Relaxed structures: R-3m RbNdSe2(10-14) on R-3m RbSmSe2(10-14)

1 cell of RbNdSe2(10-14) on 1 of RbSmSe2(10-14), with [1-210] along [1-210]; the film is strained by −0.5% and −1.3% in the plane and +0.6% along its normal. The learned potential PET-MAD placed the film on the substrate, for up to three pairs of terminations. DFT then relaxed up to 6 Å on each side of the interface, with the rest of the substrate held and the rest of the film rigid, and the same atoms of each slab alone.

The interface (6 Nd, 12 Rb, 24 Se and 6 Sm atoms), relaxed in r2SCAN+rVV10:
48
Lattice="4.289 0 0 0 9.3315 0 0 0 50.4" pbc="T T F"
Se 0.001 2.338 7.581
Rb 2.149 8.867 7.607
Sm 2.143 4.131 8.049
Se 4.288 6.13 8.025
Se 2.143 4.208 10.795
Rb 4.288 1.467 10.868
Sm 4.287 6.205 10.894
Se 2.142 8.131 11.107
Se 0 6.077 13.789
Rb 2.144 3.417 13.993
Sm 2.144 8.083 13.993
Se 0 0.758 14.198
Se 2.144 8.048 16.937
Sm 0 0.723 17.141
Rb 0 5.389 17.141
Se 2.144 2.729 17.346
Se 0.001 0.654 20.067
Sm 2.145 2.657 20.28
Rb 2.145 7.317 20.263
Se 0.001 4.653 20.473
Se 2.146 2.6 23.208
Sm 0.002 4.601 23.409
Rb 0.004 9.269 23.404
Se 2.146 6.602 23.587
Se 0.001 4.543 26.342
Rb 2.145 1.917 26.564
Nd 2.146 6.579 26.558
Se 0.001 8.617 26.755
Se 2.146 6.546 29.532
Rb 0.002 3.923 29.738
Nd 0.002 8.579 29.738
Se 2.146 1.292 29.947
Se 0.003 8.495 32.701
Nd 2.144 1.258 32.923
Rb 2.145 5.927 32.923
Se 4.286 3.357 33.145
Se 2.148 1.165 35.899
Nd 0 3.26 36.121
Rb 0 7.929 36.121
Se 2.141 5.359 36.343
Se 0 3.276 39.175
Rb 2.145 0.704 39.367
Nd 2.142 5.323 39.387
Se 4.283 7.422 39.497
Se 2.144 5.459 42.393
Nd 4.285 7.564 42.412
Rb 0.002 2.812 42.74
Se 2.14 0.163 42.784

The strained slab of R-3m RbNdSe2(10-14) alone (6 Nd, 6 Rb and 12 Se atoms), relaxed in r2SCAN+rVV10:
24
Lattice="4.289 0 0 0 9.3315 0 0 0 30.24" pbc="T T F"
Rb 2.147 1.866 6.935
Se 0.002 4.562 6.949
Se 0.002 8.532 7.341
Nd 2.146 6.46 7.376
Se 2.146 6.578 10.219
Rb 0.001 3.925 10.323
Nd 0.001 8.655 10.313
Se 2.146 1.333 10.521
Se 0.003 8.566 13.301
Nd 2.144 1.329 13.523
Rb 2.145 5.998 13.523
Se 4.286 3.428 13.745
Se 2.148 1.236 16.5
Nd 0 3.331 16.721
Rb 0 8 16.721
Se 2.141 5.43 16.944
Se 0 3.348 19.775
Rb 2.145 0.775 19.968
Nd 2.142 5.394 19.987
Se 4.283 7.493 20.097
Se 2.144 5.53 22.993
Nd 4.285 7.635 23.012
Rb 0.002 2.884 23.341
Se 2.14 0.234 23.384
